Relaxed surfaces of Na2PdCl6 (R-3)

Miller indices refer to the conventional cell with roughly a = 6.8 Å, c = 17.5 Å. A slab's termination, or an adsorbate's site, needn't be the most stable one. Unless it was free, the lattice is the bulk crystal's, which may come from another functional.

A (0001) slab (18 Cl, 6 Na and 3 Pd atoms), relaxed in r2SCAN+rVV10:
27
Lattice="6.6142 0 0 -3.3071 5.7281 0 0 0 28.1078" pbc="T T F"
Cl -1.195 2.327 7.292
Cl 1.89 3.53 7.292
Cl -0.695 5.6 7.292
Na 0 0 8.202
Pd 0 3.819 8.63
Na 3.307 1.909 9.136
Cl 0.692 2.056 9.992
Cl -1.872 4.1 9.992
Cl 1.18 5.299 9.992
Cl 2.075 0.45 12.716
Cl 5.187 1.572 12.716
Cl 2.66 3.706 12.716
Na 0 3.819 13.459
Pd 3.307 1.909 14.054
Na 0 0 14.648
Cl 3.955 0.113 15.391
Cl 1.428 2.247 15.391
Cl 4.539 3.368 15.391
Cl -0.692 1.762 18.115
Cl 2.127 4.247 18.115
Cl -1.435 5.447 18.115
Na 3.307 1.909 18.972
Pd 0 0 19.478
Na 0 3.819 19.905
Cl 4.725 0.289 20.815
Cl 1.195 1.492 20.815
Cl 4.002 3.947 20.815

A (01-15) slab (24 Cl, 8 Na and 4 Pd atoms), relaxed in r2SCAN+rVV10:
36
Lattice="6.6142 0 0 3.3071 10.9299 0 0 0 27.2238" pbc="T T F"
Cl 5.845 6.75 7.305
Na 3.311 7.252 8.172
Cl 1.851 4.963 8.326
Cl 5.386 3.94 8.985
Pd 6.595 5.915 9.347
Cl 7.771 7.885 9.718
Cl 2.621 1.841 10.166
Cl 4.748 6.841 10.432
Na 3.309 4.511 10.805
Na 6.629 2.413 10.918
Cl 5.219 0.032 11.181
Cl 7.318 5.09 11.41
Cl 5.409 9.923 11.733
Pd 3.312 0.924 12.198
Cl 4.504 2.873 12.684
Cl 2.629 7.765 12.988
Cl 1.443 1.831 13.25
Na 6.601 8.264 13.596
Na 3.32 10.439 13.628
Cl 5.172 5.942 13.974
Cl 3.986 0.009 14.236
Cl 2.11 4.9 14.54
Pd 3.302 6.85 15.025
Cl 4.512 8.78 15.491
Cl 5.91 2.684 15.814
Cl 8.009 7.741 16.043
Na 6.599 5.36 16.306
Na 3.305 3.262 16.419
Cl 1.866 0.933 16.792
Cl 3.993 5.933 17.058
Cl 8.765 10.819 17.506
Pd 6.633 1.859 17.877
Cl 1.228 3.834 18.239
Cl 4.763 2.81 18.898
Na 3.303 0.521 19.051
Cl 0.77 1.024 19.919

A (0001) slab (24 Cl, 8 Na and 4 Pd atoms), relaxed in r2SCAN+rVV10 with the first 12 atoms held:
36
Lattice="6.6142 0 0 -3.3071 5.7281 0 0 0 33.4294" pbc="T T F"
Na 0 3.819 13.467
Pd 3.307 1.909 14.054
Na 0 0 14.641
Cl 3.968 0.136 15.376
Cl 1.441 2.224 15.376
Cl 4.513 3.368 15.376
Cl -0.661 1.774 18.053
Cl 2.102 4.269 18.053
Cl -1.441 5.413 18.053
Na 3.307 1.909 18.788
Pd 0 0 19.376
Na 0 3.819 19.963
Cl -1.194 2.326 7.289
Cl 1.89 3.531 7.289
Cl -0.696 5.599 7.289
Na 0 0 8.202
Pd 0 3.819 8.627
Na 3.307 1.909 9.13
Cl 0.694 2.057 9.989
Cl -1.872 4.099 9.989
Cl 1.178 5.3 9.989
Cl 2.083 0.443 12.712
Cl 5.189 1.582 12.712
Cl 2.65 3.703 12.712
Cl 4.732 0.327 20.717
Cl 1.224 1.466 20.717
Cl 3.965 3.935 20.717
Cl -1.178 2.337 23.44
Cl 1.872 3.539 23.44
Cl -0.694 5.58 23.44
Na 0 0 24.3
Pd 0 3.819 24.803
Na 3.307 1.909 25.228
Cl 0.696 2.039 26.141
Cl -1.89 4.106 26.141
Cl 1.194 5.311 26.141
